Relaxed structures: In0.625Al0.375As0.9375Sb0.0625/In0.625Ga0.375As on InP(110)

Each layer is strained to the substrate's lattice, and an alloy is one quasirandom cell.

Bulk In0.625Al0.375As0.9375Sb0.0625, strained in its (110) plane (6 Al, 15 As, 10 In and 1 Sb atoms), relaxed in r2SCAN+rVV10:
32
Lattice="8.3226 0 0 0 11.77 0 0 0 8.483" pbc="T T T"
As 6.218 4.319 0.976
In 8.281 5.946 1.02
In 4.194 5.974 1.035
As 2.103 10.196 0.965
In 4.2 11.731 1.023
As 2.092 4.435 1.085
As 6.224 10.087 1.069
In 8.292 11.654 1.118
In 2.086 2.896 3.214
In 6.234 2.893 3.215
As 4.275 7.441 3.188
As 8.212 7.437 3.186
In 2.094 8.864 3.219
Al 6.232 8.864 3.209
As 0.002 1.322 3.286
As 4.159 1.313 3.276
Al 8.3 11.637 5.248
As 2.089 4.485 5.28
In 4.195 5.983 5.323
In 8.279 5.958 5.337
As 6.228 10.259 5.287
Al 4.196 11.72 5.324
As 6.22 4.366 5.397
As 2.102 10.366 5.399
As 4.269 1.426 7.314
Sb 8.231 1.439 7.337
In 2.176 2.984 7.399
Al 6.143 2.981 7.401
As 4.162 7.556 7.41
As 8.321 7.554 7.41
Al 2.081 8.888 7.388
Al 6.242 8.884 7.39

A superlattice of the two layers (12 Al, 62 As, 12 Ga, 40 In and 2 Sb atoms), relaxed in r2SCAN:
128
Lattice="8.3226 0 0 0 11.77 0 0 0 33.7948" pbc="T T T"
As 2.082 10.147 0.922
In 4.18 5.958 1.03
In 8.301 5.971 1.035
As 6.24 10.075 1.043
In 4.181 11.678 1.019
In 8.302 11.673 1.027
As 2.081 4.425 1.126
As 6.24 4.378 1.139
In 2.082 2.866 3.233
As 4.266 7.466 3.163
As 8.217 7.457 3.197
In 2.085 8.885 3.223
Al 6.236 8.876 3.205
As 0.003 1.277 3.258
As 4.158 1.278 3.274
In 6.239 2.857 3.283
Al 8.298 11.62 5.24
As 2.093 4.479 5.281
In 4.193 5.99 5.303
In 8.281 5.952 5.333
As 6.224 10.252 5.294
Al 4.194 11.713 5.335
As 6.215 4.368 5.429
As 2.102 10.364 5.416
As 4.269 1.427 7.318
Sb 8.222 1.44 7.32
In 2.172 2.979 7.401
Al 6.136 2.985 7.425
As 4.161 7.543 7.415
As 8.321 7.544 7.411
Al 2.082 8.878 7.397
Al 6.241 8.872 7.392
As 6.216 4.319 9.477
In 8.282 5.943 9.509
In 4.191 5.976 9.543
As 6.224 10.086 9.544
As 2.1 10.19 9.453
In 4.197 11.725 9.503
As 2.091 4.431 9.568
In 8.293 11.655 9.587
In 2.083 2.89 11.693
In 6.234 2.882 11.701
As 4.274 7.447 11.704
As 8.209 7.442 11.671
In 2.09 8.865 11.713
Al 6.231 8.868 11.684
As 0.002 1.304 11.772
As 4.156 1.305 11.757
As 2.09 4.506 13.737
Al 8.297 11.628 13.746
In 8.276 5.97 13.827
As 6.22 10.245 13.765
Al 4.193 11.709 13.801
As 6.215 4.381 13.858
In 4.193 6.005 13.862
As 2.105 10.351 13.908
As 4.266 1.43 15.772
Sb 8.223 1.485 15.801
In 2.19 2.998 15.84
Al 6.113 3.012 15.861
As -0.001 7.564 15.908
Al 2.097 8.875 15.906
Al 6.227 8.87 15.867
As 4.162 7.492 16.035
As 6.112 4.433 17.863
As 6.23 10.177 17.942
In 4.181 0.009 17.99
As 2.196 4.502 17.972
Ga 4.172 5.941 17.994
In 8.3 5.914 17.964
As 2.104 10.206 17.955
In 8.317 11.709 18.067
As 0.001 1.501 20.15
In 2.125 3.021 20.148
In 6.201 3.023 20.104
As 4.171 7.167 20.132
In 2.128 8.77 20.142
As 4.164 1.377 20.241
As 8.32 7.279 20.206
In 6.201 8.777 20.152
As 2.079 4.615 22.238
As 6.248 4.61 22.207
Ga 4.165 5.941 22.261
Ga 0 5.969 22.255
As 2.185 10.26 22.307
As 6.142 10.267 22.316
In 0.003 11.732 22.265
Ga 4.163 11.715 22.258
As 4.162 1.4 24.219
As 0.001 7.461 24.22
As 0.002 1.521 24.338
In 2.121 3.007 24.288
In 6.205 3.007 24.267
As 4.165 7.353 24.318
Ga 2.119 8.784 24.283
Ga 6.208 8.787 24.292
As 2.083 10.154 26.324
As 6.243 10.15 26.341
As 2.191 4.493 26.426
As 6.135 4.489 26.411
In 0 5.941 26.389
Ga 4.165 5.929 26.378
In 0 11.72 26.402
In 4.164 11.721 26.405
As 0.001 1.475 28.529
As 4.165 7.187 28.497
In 2.123 2.997 28.585
In 6.203 2.999 28.578
As 0.001 7.294 28.635
In 2.121 8.786 28.557
In 6.206 8.789 28.585
As 4.164 1.348 28.653
Ga 4.162 5.938 30.614
As 2.08 4.597 30.672
As 6.244 4.601 30.667
Ga 0.001 5.954 30.665
As 2.18 10.28 30.714
In 0.004 11.74 30.663
Ga 4.162 11.727 30.693
As 6.147 10.284 30.751
As 4.163 7.402 32.608
As 8.321 7.445 32.627
As 4.164 1.408 32.661
In 2.103 3.001 32.743
In 6.223 2.994 32.727
Ga 2.102 8.79 32.671
Ga 6.22 8.792 32.715
As 0 1.488 32.763
